Relaxed structures from a DFT study of the reaction C2H4(g) → C2H4* (addition to dangling bonds; one C atom bonds to each site) at two neighbouring atoms of a step's edge (bare Si and bare Si) on otherwise H-covered 4H-SiC(000-1) with bilayer steps

They can include metastable forms and reference structures, such as a clean host or a free molecule. Learned potentials proposed many of the starting structures, and made any amorphous part.

A slab (C82H74Si80), relaxed in r2SCAN+rVV10 with the first 96 atoms held:
236
Lattice="12.2996 0 0 0 21.3035 0 0 0 22.5" pbc="T T F"
H 0 0 6
H 3.075 0 6
H 6.15 0 6
H 9.225 0 6
H 1.537 2.663 6
H 4.612 2.663 6
H 7.687 2.663 6
H 10.762 2.663 6
H 0 5.326 6
H 3.075 5.326 6
H 6.15 5.326 6
H 9.225 5.326 6
H 1.537 7.989 6
H 4.612 7.989 6
H 7.687 7.989 6
H 10.762 7.989 6
H 0 10.652 6
H 3.075 10.652 6
H 6.15 10.652 6
H 9.225 10.652 6
H 1.537 13.315 6
H 4.612 13.315 6
H 7.687 13.315 6
H 10.762 13.315 6
H 0 15.978 6
H 3.075 15.978 6
H 6.15 15.978 6
H 9.225 15.978 6
H 1.537 18.641 6
H 4.612 18.641 6
H 7.687 18.641 6
H 10.762 18.641 6
Si 0 0 7.49
Si 3.075 0 7.49
Si 6.15 0 7.49
Si 9.225 0 7.49
Si 1.537 2.663 7.49
Si 4.612 2.663 7.49
Si 7.687 2.663 7.49
Si 10.762 2.663 7.49
Si 0 5.326 7.49
Si 3.075 5.326 7.49
Si 6.15 5.326 7.49
Si 9.225 5.326 7.49
Si 1.537 7.989 7.49
Si 4.612 7.989 7.49
Si 7.687 7.989 7.49
Si 10.762 7.989 7.49
Si 0 10.652 7.49
Si 3.075 10.652 7.49
Si 6.15 10.652 7.49
Si 9.225 10.652 7.49
Si 1.537 13.315 7.49
Si 4.612 13.315 7.49
Si 7.687 13.315 7.49
Si 10.762 13.315 7.49
Si 0 15.978 7.49
Si 3.075 15.978 7.49
Si 6.15 15.978 7.49
Si 9.225 15.978 7.49
Si 1.537 18.641 7.49
Si 4.612 18.641 7.49
Si 7.687 18.641 7.49
Si 10.762 18.641 7.49
C 0 1.775 8.117
C 3.075 1.775 8.117
C 6.15 1.775 8.117
C 9.225 1.775 8.117
C 1.537 4.438 8.117
C 4.612 4.438 8.117
C 7.687 4.438 8.117
C 10.762 4.438 8.117
C 0 7.101 8.117
C 3.075 7.101 8.117
C 6.15 7.101 8.117
C 9.225 7.101 8.117
C 1.537 9.764 8.117
C 4.612 9.764 8.117
C 7.687 9.764 8.117
C 10.762 9.764 8.117
C 0 12.427 8.117
C 3.075 12.427 8.117
C 6.15 12.427 8.117
C 9.225 12.427 8.117
C 1.537 15.09 8.117
C 4.612 15.09 8.117
C 7.687 15.09 8.117
C 10.762 15.09 8.117
C 0 17.753 8.117
C 3.075 17.753 8.117
C 6.15 17.753 8.117
C 9.225 17.753 8.117
C 1.537 20.416 8.117
C 4.612 20.416 8.117
C 7.687 20.416 8.117
C 10.762 20.416 8.117
Si 0 1.779 10.002
Si 3.074 1.777 10.002
Si 6.15 1.777 10.002
Si 9.225 1.779 10.002
Si 1.538 4.44 9.999
Si 4.612 4.432 9.984
Si 7.687 4.44 9.999
Si 10.762 4.441 9.998
Si 0 7.104 10
Si 3.078 7.103 9.998
Si 6.147 7.103 9.998
Si 9.224 7.104 10
Si 1.546 9.755 10.01
Si 4.612 9.764 10.008
Si 7.679 9.755 10.01
Si 10.762 9.758 10.003
Si 0.002 12.418 10.001
Si 3.074 12.429 9.995
Si 6.151 12.429 9.995
Si 9.223 12.418 10.001
Si 1.536 15.092 10.007
Si 4.612 15.094 10.007
Si 7.689 15.092 10.007
Si 10.762 15.085 10.009
Si 3.074 17.749 10.013
Si 6.151 17.749 10.013
Si 9.226 17.747 10.013
Si 12.298 17.747 10.013
Si 1.537 20.422 9.986
Si 4.613 20.422 9.985
Si 7.688 20.422 9.986
Si 10.762 20.423 9.986
C 4.612 6.201 10.543
C 1.537 0.889 10.591
C 4.612 0.889 10.591
C 7.688 0.889 10.591
C 10.762 0.89 10.591
C 0 3.555 10.591
C 3.076 3.553 10.59
C 6.149 3.553 10.59
C 9.225 3.555 10.591
C 1.539 6.216 10.584
C 7.686 6.216 10.585
C 10.762 6.215 10.582
C 0.003 8.872 10.636
C 9.222 8.872 10.637
C 1.543 11.529 10.634
C 7.682 11.529 10.634
C 10.762 11.53 10.632
C 4.612 11.552 10.613
C 0.001 14.192 10.63
C 3.073 14.203 10.626
C 6.152 14.203 10.626
C 9.223 14.191 10.63
C -0.001 19.538 10.567
C 3.075 19.539 10.566
C 6.15 19.539 10.567
C 9.226 19.538 10.567
C 3.086 8.864 10.658
C 6.139 8.864 10.658
C 1.536 16.87 10.662
C 4.612 16.872 10.662
C 7.689 16.87 10.663
C 10.762 16.864 10.664
H 4.612 6.153 11.629
H 1.537 0.882 11.692
H 4.612 0.882 11.692
H 7.688 0.883 11.692
H 10.762 0.884 11.692
H -0.001 3.558 11.693
H 3.081 3.556 11.691
H 6.144 3.556 11.691
H 9.226 3.557 11.693
H 1.529 6.203 11.685
H 7.696 6.203 11.685
H 10.762 6.2 11.682
H 0 19.584 11.661
H 3.075 19.586 11.66
H 6.15 19.585 11.661
H 9.225 19.585 11.661
Si 0.009 8.856 12.518
Si 9.216 8.856 12.518
Si 1.553 11.504 12.526
Si 7.672 11.504 12.526
Si 10.762 11.507 12.523
Si 4.612 11.611 12.495
Si 0.003 14.168 12.518
Si 3.064 14.202 12.513
Si 6.16 14.202 12.513
Si 9.222 14.168 12.519
Si 3.163 8.887 12.557
Si 6.062 8.887 12.557
Si 10.762 16.837 12.565
Si 1.531 16.857 12.563
Si 4.613 16.858 12.563
Si 7.693 16.858 12.563
H 9.232 7.45 13.036
H 12.292 7.45 13.035
H 3.417 6.359 13.145
H 5.808 6.359 13.142
C 1.566 9.697 13.137
C 7.659 9.697 13.137
C 10.762 9.724 13.124
C 4.612 9.909 13.103
C 0.006 12.383 13.119
C 3.062 12.442 13.11
C 6.162 12.442 13.11
C 9.219 12.384 13.119
C 10.762 15.041 13.116
C 1.528 15.069 13.114
C 4.612 15.068 13.111
C 7.697 15.07 13.115
C 3.072 17.614 13.31
C 6.152 17.615 13.31
C 9.231 17.609 13.312
C 12.293 17.609 13.312
H 3.07 18.705 13.3
H 6.155 18.706 13.3
H 9.248 18.7 13.298
H 12.276 18.699 13.299
C 3.821 7.321 13.465
C 5.405 7.32 13.465
H 1.544 9.725 14.237
H 7.681 9.724 14.237
H 10.763 9.731 14.224
H 4.612 9.904 14.203
H 0.003 12.395 14.22
H 3.089 12.439 14.21
H 6.136 12.439 14.21
H 9.222 12.395 14.22
H 10.762 15.032 14.217
H 1.534 15.054 14.215
H 4.612 15.053 14.212
H 7.691 15.054 14.216
H 3.072 17.312 14.366
H 6.152 17.314 14.367
H 9.226 17.31 14.369
H 12.298 17.309 14.369
H 5.756 7.447 14.496
H 3.47 7.45 14.497
